Relaxed structures from a DFT study of Mo on Rh's site at the 1/2⟨110⟩ edge dislocation in Rh (Fm-3m)

They can include metastable forms and reference structures, such as a clean host or a free molecule. Learned potentials proposed many of the starting structures, and made any amorphous part.

The defect in the dipole's cell (MoRh743), relaxed in PBEsol with the first 506 atoms held:
744
Lattice="41.6992 0 0 0.0692 26.1953 2.3156 0 0 9.2623" pbc="T T T"
Rh 36.153 1.019 0.745
Rh 38.925 1.153 0.724
Rh 0.006 1.285 0.7
Rh 11.214 1.309 0.691
Rh 2.791 1.379 0.671
Rh 5.601 1.407 0.656
Rh 8.422 1.389 0.664
Rh 22.491 7.32 0.716
Rh 25.157 7.276 0.715
Rh 27.825 7.275 0.715
Rh 30.493 7.317 0.715
Rh 19.832 7.403 0.717
Rh 33.156 7.396 0.716
Rh 17.188 7.516 0.725
Rh 35.806 7.503 0.72
Rh 38.43 7.634 0.739
Rh 33.389 0.894 0.767
Rh 14.578 7.658 0.751
Rh 12.017 7.824 0.811
Rh 41.007 7.792 0.788
Rh 1.848 7.905 0.868
Rh 4.384 7.889 0.949
Rh 9.481 7.899 0.9
Rh 6.939 7.875 0.963
Rh 7.033 3.547 1.344
Rh 12.718 3.399 1.441
Rh 1.308 3.503 1.411
Rh 9.903 3.521 1.391
Rh 4.162 3.551 1.354
Rh 29.216 2.93 1.529
Rh 31.953 3.004 1.519
Rh 34.696 3.109 1.502
Rh 37.447 3.234 1.481
Rh 15.493 3.253 1.474
Rh 40.213 3.371 1.452
Rh 21.224 9.548 1.485
Rh 23.859 9.484 1.477
Rh 26.498 9.463 1.474
Rh 29.138 9.481 1.477
Rh 31.776 9.541 1.483
Rh 18.597 9.649 1.496
Rh 34.407 9.638 1.492
Rh 15.987 9.783 1.515
Rh 37.022 9.764 1.509
Rh 13.395 9.936 1.548
Rh 39.62 9.91 1.537
Rh 34.248 16.243 1.51
Rh 36.844 16.389 1.54
Rh 0.509 10.043 1.577
Rh 3.093 10.103 1.615
Rh 5.663 10.103 1.632
Rh 8.229 10.099 1.623
Rh 10.809 10.058 1.59
Rh 39.457 16.518 1.558
Rh 0.388 16.619 1.567
Rh 10.941 16.633 1.568
Rh 3.026 16.684 1.574
Rh 5.665 16.708 1.577
Rh 8.304 16.691 1.575
Rh 5.607 5.671 1.94
Rh 2.731 5.662 2.002
Rh 8.459 5.662 1.965
Rh 11.401 5.601 2.108
Rh 16.992 5.339 2.244
Rh 35.967 5.327 2.25
Rh 14.24 5.472 2.208
Rh 38.702 5.452 2.223
Rh 41.498 5.583 2.156
Rh 30.432 11.698 2.241
Rh 7.062 25.436 2.25
Rh 22.426 5.138 2.272
Rh 25.132 5.09 2.277
Rh 27.836 5.09 2.277
Rh 30.541 5.136 2.273
Rh 19.714 5.225 2.262
Rh 33.25 5.219 2.264
Rh 33.052 11.78 2.257
Rh 35.662 11.901 2.276
Rh 38.263 12.043 2.299
Rh 14.754 12.065 2.305
Rh 12.157 12.201 2.336
Rh 40.862 12.181 2.328
Rh 32.866 18.359 2.256
Rh 35.438 18.519 2.309
Rh 38.056 18.652 2.33
Rh 1.667 18.846 2.336
Rh 40.704 18.763 2.335
Rh 4.334 18.893 2.336
Rh 7.002 18.897 2.336
Rh 9.669 18.858 2.336
Rh 34.92 25 2.33
Rh 37.693 25.135 2.309
Rh 12.598 25.284 2.283
Rh 40.458 25.262 2.287
Rh 1.52 25.368 2.266
Rh 4.286 25.429 2.251
Rh 9.834 25.385 2.261
Rh 1.765 12.274 2.36
Rh 4.365 12.309 2.383
Rh 6.959 12.308 2.386
Rh 9.555 12.281 2.368
Rh 32.139 24.871 2.355
Rh 37.538 1.086 3.05
Rh 12.607 1.247 3.021
Rh 40.314 1.221 3.028
Rh 1.398 1.339 3
Rh 4.191 1.401 2.976
Rh 7.014 1.404 2.972
Rh 9.82 1.358 2.991
Rh 23.824 7.293 3.031
Rh 26.491 7.27 3.03
Rh 29.16 7.291 3.031
Rh 21.16 7.357 3.032
Rh 31.826 7.352 3.031
Rh 34.484 7.447 3.033
Rh 18.507 7.456 3.035
Rh 15.878 7.583 3.05
Rh 37.122 7.566 3.042
Rh 31.704 13.924 3.019
Rh 34.305 14.039 3.05
Rh 32.009 0.839 3.093
Rh 34.77 0.955 3.071
Rh 13.291 7.742 3.093
Rh 39.725 7.71 3.074
Rh 0.58 7.864 3.14
Rh 36.904 14.182 3.078
Rh 13.514 14.338 3.102
Rh 39.507 14.319 3.099
Rh 0.423 14.427 3.116
Rh 10.9 14.44 3.12
Rh 3.044 14.491 3.131
Rh 5.663 14.512 3.139
Rh 8.281 14.496 3.134
Rh 36.52 20.767 3.131
Rh 39.245 20.887 3.111
Rh 0.26 20.987 3.099
Rh 11.084 21.003 3.098
Rh 2.967 21.057 3.092
Rh 5.671 21.086 3.089
Rh 8.376 21.067 3.091
Rh 3.115 7.908 3.229
Rh 10.748 7.88 3.169
Rh 33.753 20.635 3.176
Rh 5.66 7.875 3.282
Rh 8.213 7.888 3.255
Rh 2.727 3.541 3.696
Rh 5.598 3.55 3.658
Rh 8.47 3.543 3.677
Rh 11.318 3.47 3.736
Rh 30.584 2.962 3.841
Rh 33.324 3.054 3.827
Rh 36.07 3.17 3.808
Rh 14.108 3.325 3.774
Rh 38.828 3.302 3.783
Rh 41.604 3.441 3.75
Rh 22.541 9.511 3.796
Rh 25.179 9.468 3.791
Rh 27.818 9.467 3.79
Rh 30.457 9.506 3.795
Rh 19.909 9.594 3.805
Rh 33.093 9.586 3.803
Rh 17.29 9.713 3.82
Rh 35.717 9.698 3.815
Rh 38.323 9.835 3.837
Rh 14.689 9.859 3.846
Rh 32.954 16.171 3.806
Rh 35.545 16.317 3.842
Rh 1.567 23.199 3.843
Rh 9.782 23.215 3.841
Rh 4.304 23.256 3.836
Rh 7.043 23.263 3.835
Rh 12.102 10.006 3.884
Rh 40.914 9.983 3.872
Rh 1.802 10.084 3.913
Rh 4.38 10.106 3.942
Rh 6.945 10.101 3.946
Rh 9.517 10.087 3.924
Rh 38.149 16.457 3.866
Rh 12.256 16.589 3.879
Rh 40.77 16.573 3.879
Rh 1.706 16.656 3.886
Rh 4.346 16.701 3.892
Rh 6.985 16.704 3.892
Rh 9.623 16.667 3.887
Rh 35.018 22.852 3.903
Rh 37.778 22.985 3.877
Rh 40.526 23.104 3.858
Rh 9.921 5.642 4.338
Rh 4.181 5.672 4.271
Rh 7.027 5.668 4.258
Rh 1.252 5.631 4.398
Rh 15.623 5.404 4.545
Rh 12.839 5.542 4.488
Rh 40.089 5.519 4.515
Rh 23.779 5.109 4.591
Rh 26.484 5.084 4.593
Rh 29.188 5.107 4.591
Rh 21.071 5.178 4.583
Rh 31.895 5.173 4.585
Rh 18.355 5.279 4.57
Rh 34.607 5.27 4.573
Rh 37.33 5.388 4.554
Rh 29.122 11.675 4.55
Rh 31.743 11.733 4.564
Rh 34.359 11.836 4.581
Rh 36.964 11.971 4.602
Rh 13.456 12.138 4.636
Rh 39.562 12.115 4.629
Rh 34.145 18.441 4.602
Rh 36.742 18.589 4.638
Rh 39.378 18.711 4.65
Rh 36.308 25.068 4.635
Rh 39.076 25.2 4.614
Rh 0.14 25.319 4.592
Rh 11.216 25.34 4.587
Rh 2.901 25.405 4.573
Rh 5.673 25.44 4.565
Rh 8.449 25.417 4.569
Rh 0.464 12.235 4.659
Rh 10.856 12.248 4.668
Rh 3.066 12.298 4.689
Rh 5.662 12.311 4.703
Rh 8.256 12.3 4.695
Rh 0.334 18.808 4.651
Rh 11.001 18.823 4.651
Rh 3 18.874 4.652
Rh 5.669 18.9 4.652
Rh 8.336 18.883 4.652
Rh 33.53 24.933 4.658
Rh 0.006 1.285 5.331
Rh 11.214 1.309 5.322
Rh 2.791 1.379 5.302
Rh 5.601 1.407 5.287
Rh 8.422 1.389 5.295
Rh 22.491 7.32 5.347
Rh 25.157 7.276 5.346
Rh 27.825 7.275 5.346
Rh 30.493 7.317 5.347
Rh 19.832 7.403 5.348
Rh 33.156 7.396 5.347
Rh 33.389 0.894 5.398
Rh 36.153 1.019 5.376
Rh 38.925 1.153 5.355
Rh 17.188 7.516 5.356
Rh 35.806 7.503 5.351
Rh 38.43 7.634 5.37
Rh 14.578 7.658 5.382
Rh 12.017 7.824 5.443
Rh 41.007 7.792 5.419
Rh 33.005 13.975 5.351
Rh 35.604 14.11 5.38
Rh 38.204 14.253 5.405
Rh 12.208 14.394 5.427
Rh 40.813 14.378 5.423
Rh 1.733 14.465 5.44
Rh 9.59 14.474 5.443
Rh 37.885 20.829 5.435
Rh 40.603 20.94 5.42
Rh 1.614 21.026 5.41
Rh 9.729 21.04 5.409
Rh 4.32 21.077 5.406
Rh 7.023 21.083 5.405
Rh 1.848 7.905 5.5
Rh 9.481 7.899 5.531
Rh 4.354 14.506 5.452
Rh 6.972 14.509 5.454
Rh 35.145 20.702 5.464
Rh 4.384 7.889 5.58
Rh 6.939 7.875 5.594
Rh 1.308 3.503 6.042
Rh 7.033 3.547 5.975
Rh 9.903 3.521 6.022
Rh 4.162 3.551 5.985
Rh 34.696 3.109 6.133
Rh 37.447 3.234 6.112
Rh 15.493 3.252 6.105
Rh 12.718 3.399 6.072
Rh 40.213 3.371 6.083
Rh 21.224 9.548 6.116
Rh 23.859 9.484 6.108
Rh 26.498 9.463 6.105
Rh 29.138 9.481 6.108
Rh 31.776 9.541 6.114
Rh 18.597 9.649 6.127
Rh 34.407 9.638 6.123
Rh 15.987 9.783 6.147
Rh 37.022 9.764 6.14
Rh 34.248 16.243 6.141
Rh 5.673 23.266 6.15
Rh 29.216 2.93 6.161
Rh 31.953 3.004 6.15
Rh 13.395 9.936 6.179
Rh 39.62 9.91 6.169
Rh 0.509 10.043 6.208
Rh 3.093 10.103 6.246
Rh 10.809 10.058 6.221
Rh 36.844 16.389 6.171
Rh 39.457 16.518 6.189
Rh 0.388 16.619 6.198
Rh 10.941 16.633 6.199
Rh 3.026 16.684 6.205
Rh 5.665 16.708 6.208
Rh 8.304 16.691 6.206
Rh 33.633 22.782 6.235
Rh 36.4 22.92 6.205
Rh 39.153 23.047 6.183
Rh 0.198 23.155 6.166
Rh 2.935 23.233 6.154
Rh 8.413 23.245 6.153
Rh 11.152 23.174 6.163
Rh 5.663 10.103 6.263
Rh 8.229 10.099 6.254
Rh 2.731 5.662 6.633
Rh 5.607 5.671 6.571
Rh 8.459 5.662 6.597
Rh 11.401 5.601 6.739
Rh 14.24 5.472 6.839
Rh 41.498 5.583 6.787
Rh 22.426 5.138 6.903
Rh 25.132 5.09 6.908
Rh 27.836 5.09 6.908
Rh 30.541 5.136 6.904
Rh 19.714 5.225 6.893
Rh 33.25 5.219 6.895
Rh 16.992 5.339 6.875
Rh 35.967 5.327 6.881
Rh 38.702 5.452 6.854
Rh 30.432 11.698 6.872
Rh 33.052 11.78 6.888
Rh 35.662 11.901 6.907
Rh 38.263 12.043 6.93
Rh 14.754 12.065 6.936
Rh 32.866 18.359 6.887
Rh 35.438 18.519 6.94
Rh 37.693 25.135 6.94
Rh 12.598 25.284 6.914
Rh 40.458 25.262 6.919
Rh 1.52 25.368 6.897
Rh 4.286 25.429 6.883
Rh 7.062 25.436 6.881
Rh 9.834 25.385 6.892
Rh 12.157 12.201 6.967
Rh 40.862 12.181 6.959
Rh 1.765 12.274 6.991
Rh 4.365 12.309 7.014
Rh 6.959 12.308 7.017
Rh 9.555 12.281 6.999
Rh 38.056 18.652 6.961
Rh 1.667 18.846 6.967
Rh 40.704 18.763 6.967
Rh 4.334 18.893 6.967
Rh 7.002 18.897 6.967
Rh 9.669 18.858 6.967
Rh 32.139 24.871 6.986
Rh 34.92 25 6.961
Rh 1.398 1.339 7.631
Rh 4.191 1.401 7.607
Rh 7.014 1.404 7.603
Rh 9.82 1.358 7.622
Rh 31.704 13.924 7.65
Rh 32.009 0.839 7.724
Rh 34.77 0.955 7.702
Rh 37.538 1.086 7.681
Rh 12.607 1.247 7.652
Rh 40.314 1.221 7.659
Rh 23.824 7.293 7.662
Rh 26.491 7.27 7.661
Rh 29.16 7.291 7.662
Rh 21.16 7.357 7.663
Rh 31.826 7.352 7.662
Rh 34.484 7.447 7.663
Rh 18.507 7.456 7.666
Rh 15.878 7.583 7.681
Rh 37.122 7.566 7.673
Rh 13.291 7.742 7.723
Rh 39.725 7.71 7.705
Rh 34.305 14.039 7.682
Rh 36.904 14.182 7.709
Rh 13.514 14.338 7.733
Rh 39.507 14.319 7.73
Rh 0.423 14.427 7.747
Rh 39.245 20.887 7.742
Rh 0.26 20.987 7.73
Rh 11.084 21.003 7.729
Rh 2.967 21.057 7.723
Rh 5.671 21.086 7.721
Rh 8.376 21.067 7.722
Rh 0.58 7.864 7.771
Rh 10.748 7.88 7.8
Rh 10.9 14.44 7.751
Rh 3.044 14.491 7.762
Rh 5.663 14.512 7.77
Rh 8.281 14.496 7.765
Rh 33.753 20.635 7.808
Rh 36.52 20.767 7.763
Rh 3.115 7.909 7.86
Rh 5.66 7.875 7.913
Rh 8.213 7.888 7.885
Rh 2.727 3.541 8.327
Rh 5.598 3.55 8.288
Rh 8.47 3.543 8.308
Rh 36.07 3.17 8.439
Rh 14.108 3.325 8.405
Rh 38.828 3.302 8.414
Rh 41.604 3.441 8.381
Rh 11.318 3.469 8.366
Rh 22.541 9.511 8.427
Rh 25.179 9.468 8.421
Rh 27.818 9.467 8.421
Rh 30.457 9.506 8.426
Rh 19.909 9.594 8.436
Rh 33.093 9.586 8.434
Rh 35.717 9.698 8.446
Rh 32.954 16.171 8.437
Rh 30.584 2.962 8.472
Rh 33.324 3.054 8.457
Rh 17.29 9.713 8.451
Rh 38.323 9.835 8.468
Rh 14.689 9.859 8.477
Rh 12.102 10.006 8.515
Rh 40.914 9.983 8.503
Rh 1.802 10.084 8.544
Rh 35.545 16.317 8.473
Rh 38.149 16.457 8.497
Rh 12.256 16.589 8.51
Rh 40.77 16.573 8.51
Rh 1.706 16.656 8.517
Rh 4.346 16.701 8.523
Rh 6.985 16.704 8.523
Rh 9.623 16.667 8.518
Rh 35.018 22.852 8.534
Rh 37.778 22.985 8.508
Rh 40.526 23.104 8.489
Rh 1.567 23.199 8.474
Rh 9.782 23.215 8.472
Rh 4.304 23.256 8.467
Rh 7.043 23.263 8.466
Rh 4.38 10.106 8.573
Rh 6.945 10.101 8.577
Rh 9.517 10.087 8.555
Rh 4.181 5.672 8.902
Rh 7.027 5.668 8.889
Rh 1.251 5.631 9.029
Rh 9.921 5.642 8.969
Rh 12.839 5.542 9.119
Rh 40.089 5.519 9.145
Rh 23.779 5.109 9.221
Rh 26.484 5.084 9.224
Rh 29.188 5.107 9.222
Rh 21.071 5.178 9.214
Rh 31.895 5.173 9.216
Rh 18.355 5.279 9.201
Rh 34.607 5.27 9.204
Rh 15.623 5.404 9.176
Rh 37.33 5.388 9.185
Rh 29.122 11.675 9.181
Rh 31.743 11.733 9.195
Rh 34.359 11.836 9.212
Rh 36.964 11.971 9.233
Rh 34.145 18.441 9.233
Rh 39.076 25.2 9.245
Rh 0.14 25.319 9.223
Rh 11.216 25.34 9.218
Rh 2.901 25.405 9.204
Rh 5.673 25.44 9.196
Rh 8.449 25.417 9.2
Rh 13.456 12.138 9.266
Rh 39.562 12.115 9.259
Rh 0.464 12.235 9.29
Rh 10.856 12.248 9.299
Rh 3.066 12.298 9.32
Rh 5.662 12.311 9.334
Rh 8.256 12.3 9.326
Rh 36.742 18.589 9.269
Rh 39.378 18.711 9.28
Rh 0.334 18.808 9.282
Rh 11.001 18.823 9.282
Rh 3 18.874 9.282
Rh 5.669 18.9 9.283
Rh 8.336 18.883 9.282
Rh 33.53 24.933 9.288
Rh 36.308 25.068 9.266
Rh 33.005 13.975 9.982
Rh 35.604 14.11 10.011
Rh 38.204 14.253 10.035
Rh 1.614 21.026 10.041
Rh 9.729 21.04 10.04
Rh 4.32 21.078 10.036
Rh 7.023 21.083 10.036
Rh 12.208 14.394 10.057
Rh 40.813 14.378 10.054
Rh 1.733 14.465 10.071
Rh 4.354 14.506 10.083
Rh 6.972 14.509 10.085
Rh 9.59 14.474 10.074
Rh 35.145 20.702 10.095
Rh 37.885 20.829 10.066
Rh 40.603 20.94 10.051
Rh 36.4 22.92 10.836
Rh 39.153 23.047 10.813
Rh 0.198 23.155 10.796
Rh 2.935 23.233 10.785
Rh 8.413 23.245 10.784
Rh 11.152 23.174 10.794
Rh 5.673 23.266 10.781
Rh 33.633 22.782 10.866
Rh 16.783 1.031 0.743
Rh 14.002 1.175 0.719
Rh 25.089 0.742 0.802
Rh 27.866 0.74 0.802
Rh 22.318 0.792 0.79
Rh 30.632 0.794 0.789
Rh 19.555 0.898 0.766
Rh 23.94 16.062 1.426
Rh 29.076 16.066 1.431
Rh 23.739 2.932 1.53
Rh 26.48 2.907 1.532
Rh 21 3.007 1.519
Rh 18.253 3.118 1.499
Rh 21.356 16.12 1.464
Rh 31.66 16.115 1.469
Rh 18.768 16.243 1.503
Rh 16.176 16.403 1.536
Rh 13.567 16.535 1.556
Rh 22.674 18.305 2.126
Rh 25.224 18.293 2.082
Rh 27.787 18.283 2.094
Rh 22.576 11.705 2.239
Rh 25.194 11.664 2.228
Rh 27.812 11.664 2.229
Rh 20.139 18.349 2.241
Rh 30.327 18.26 2.172
Rh 19.958 11.787 2.256
Rh 17.35 11.913 2.277
Rh 17.582 18.528 2.302
Rh 14.971 18.668 2.327
Rh 12.327 18.78 2.334
Rh 18.156 25.004 2.333
Rh 15.371 25.151 2.308
Rh 23.73 24.789 2.391
Rh 26.548 24.768 2.399
Rh 29.361 24.788 2.386
Rh 20.943 24.867 2.363
Rh 15.392 1.103 3.047
Rh 21.311 13.933 3.014
Rh 23.911 13.877 2.988
Rh 26.504 13.862 2.978
Rh 29.101 13.87 2.99
Rh 18.709 14.043 3.047
Rh 26.482 0.737 3.122
Rh 20.935 0.842 3.094
Rh 23.703 0.761 3.112
Rh 29.252 0.76 3.113
Rh 18.167 0.963 3.071
Rh 16.115 14.198 3.078
Rh 16.519 20.78 3.134
Rh 13.799 20.906 3.111
Rh 19.342 20.638 3.201
Rh 30.884 20.531 3.3
Mo 22.28 20.523 3.363
Rh 25.104 20.51 3.419
Rh 27.991 20.498 3.413
Rh 25.218 16.081 3.731
Rh 27.788 16.066 3.735
Rh 25.11 2.913 3.848
Rh 27.846 2.909 3.847
Rh 22.37 2.962 3.844
Rh 19.627 3.06 3.826
Rh 16.878 3.179 3.803
Rh 22.648 16.098 3.757
Rh 30.366 16.08 3.764
Rh 20.064 16.169 3.797
Rh 17.475 16.326 3.837
Rh 14.874 16.473 3.864
Rh 20.866 22.686 3.944
Rh 32.242 22.715 3.938
Rh 18.051 22.853 3.906
Rh 15.279 23.002 3.878
Rh 12.525 23.124 3.856
Rh 23.649 22.621 4.001
Rh 26.547 22.619 4.025
Rh 29.422 22.629 3.994
Rh 23.946 18.313 4.415
Rh 26.506 18.302 4.388
Rh 29.057 18.263 4.444
Rh 23.885 11.68 4.548
Rh 26.502 11.66 4.542
Rh 21.401 18.302 4.511
Rh 31.594 18.293 4.532
Rh 21.266 11.74 4.563
Rh 18.652 11.845 4.582
Rh 16.051 11.987 4.606
Rh 18.867 18.437 4.588
Rh 16.282 18.603 4.632
Rh 13.652 18.728 4.647
Rh 16.761 25.078 4.634
Rh 13.984 25.221 4.611
Rh 22.332 24.827 4.696
Rh 25.166 24.792 4.718
Rh 27.959 24.769 4.709
Rh 30.752 24.823 4.687
Rh 19.53 24.95 4.664
Rh 22.612 13.898 5.313
Rh 25.208 13.868 5.295
Rh 27.801 13.862 5.296
Rh 30.402 13.89 5.319
Rh 20.009 13.978 5.346
Rh 25.09 0.742 5.435
Rh 27.868 0.74 5.436
Rh 22.318 0.795 5.42
Rh 30.632 0.794 5.42
Rh 19.552 0.898 5.4
Rh 16.782 1.031 5.376
Rh 14.001 1.175 5.35
Rh 17.413 14.12 5.379
Rh 14.816 14.271 5.406
Rh 15.16 20.847 5.438
Rh 12.441 20.959 5.42
Rh 32.34 20.574 5.539
Rh 17.915 20.709 5.467
Rh 20.797 20.582 5.57
Rh 23.668 20.528 5.709
Rh 26.543 20.504 5.733
Rh 29.41 20.505 5.693
Rh 26.503 16.073 6.046
Rh 18.253 3.118 6.132
Rh 21.357 16.107 6.101
Rh 23.935 16.083 6.055
Rh 29.075 16.066 6.062
Rh 31.66 16.115 6.1
Rh 18.772 16.247 6.134
Rh 23.74 2.933 6.162
Rh 26.48 2.906 6.165
Rh 20.999 3.008 6.15
Rh 16.178 16.403 6.168
Rh 13.567 16.535 6.188
Rh 19.441 22.779 6.235
Rh 16.665 22.931 6.206
Rh 13.9 23.067 6.182
Rh 25.119 22.628 6.337
Rh 27.978 22.62 6.331
Rh 22.253 22.673 6.311
Rh 30.838 22.657 6.279
Rh 25.224 18.308 6.707
Rh 27.785 18.288 6.722
Rh 22.68 18.276 6.776
Rh 30.326 18.261 6.803
Rh 22.576 11.704 6.87
Rh 25.194 11.665 6.858
Rh 27.811 11.663 6.86
Rh 19.958 11.786 6.888
Rh 17.35 11.913 6.908
Rh 20.145 18.361 6.865
Rh 17.585 18.528 6.932
Rh 15.371 25.151 6.938
Rh 14.973 18.67 6.958
Rh 12.329 18.78 6.965
Rh 23.737 24.791 7.015
Rh 26.55 24.769 7.032
Rh 29.358 24.786 7.015
Rh 20.933 24.872 6.99
Rh 18.152 25.006 6.965
Rh 21.31 13.928 7.647
Rh 23.911 13.878 7.617
Rh 26.505 13.863 7.607
Rh 29.101 13.869 7.621
Rh 20.935 0.841 7.727
Rh 23.702 0.762 7.746
Rh 29.251 0.761 7.745
Rh 18.17 0.961 7.703
Rh 15.393 1.103 7.678
Rh 18.71 14.045 7.678
Rh 16.115 14.198 7.709
Rh 13.8 20.906 7.743
Rh 26.478 0.734 7.751
Rh 19.284 20.634 7.82
Rh 16.53 20.782 7.767
Rh 30.881 20.53 7.933
Rh 22.25 20.534 7.981
Rh 27.963 20.499 8.048
Rh 25.164 20.506 8.058
Rh 16.876 3.182 8.435
Rh 22.65 16.09 8.391
Rh 25.222 16.077 8.364
Rh 27.788 16.067 8.365
Rh 30.367 16.08 8.395
Rh 20.063 16.174 8.43
Rh 25.11 2.913 8.479
Rh 27.849 2.912 8.479
Rh 22.37 2.965 8.473
Rh 19.628 3.059 8.457
Rh 17.475 16.326 8.468
Rh 14.875 16.474 8.495
Rh 18.048 22.858 8.542
Rh 15.279 23.002 8.509
Rh 12.525 23.124 8.487
Rh 23.688 22.633 8.641
Rh 29.415 22.627 8.624
Rh 20.835 22.701 8.582
Rh 32.242 22.714 8.569
Rh 26.553 22.63 8.664
Rh 23.953 18.291 9.05
Rh 26.508 18.3 9.024
Rh 21.411 18.295 9.135
Rh 29.058 18.263 9.074
Rh 21.266 11.741 9.193
Rh 23.885 11.679 9.178
Rh 26.502 11.662 9.173
Rh 18.652 11.846 9.213
Rh 16.051 11.987 9.236
Rh 31.594 18.294 9.163
Rh 18.872 18.44 9.222
Rh 13.984 25.22 9.241
Rh 16.285 18.603 9.265
Rh 13.654 18.729 9.279
Rh 22.334 24.835 9.309
Rh 25.134 24.774 9.346
Rh 27.961 24.773 9.343
Rh 30.75 24.822 9.317
Rh 19.551 24.932 9.295
Rh 16.759 25.08 9.268
Rh 22.611 13.895 9.945
Rh 25.209 13.866 9.925
Rh 27.802 13.862 9.927
Rh 30.402 13.89 9.95
Rh 20.008 13.979 9.978
Rh 17.412 14.119 10.01
Rh 14.815 14.271 10.037
Rh 12.44 20.959 10.05
Rh 17.925 20.709 10.111
Rh 15.162 20.846 10.067
Rh 20.782 20.571 10.222
Rh 32.341 20.574 10.17
Rh 29.411 20.505 10.32
Rh 23.69 20.514 10.354
Rh 26.55 20.5 10.384
Rh 26.506 16.072 10.678
Rh 16.663 22.93 10.84
Rh 13.9 23.066 10.813
Rh 22.254 22.638 10.938
Rh 30.838 22.657 10.908
Rh 19.444 22.776 10.875
Rh 25.119 22.63 10.974
Rh 27.984 22.622 10.968
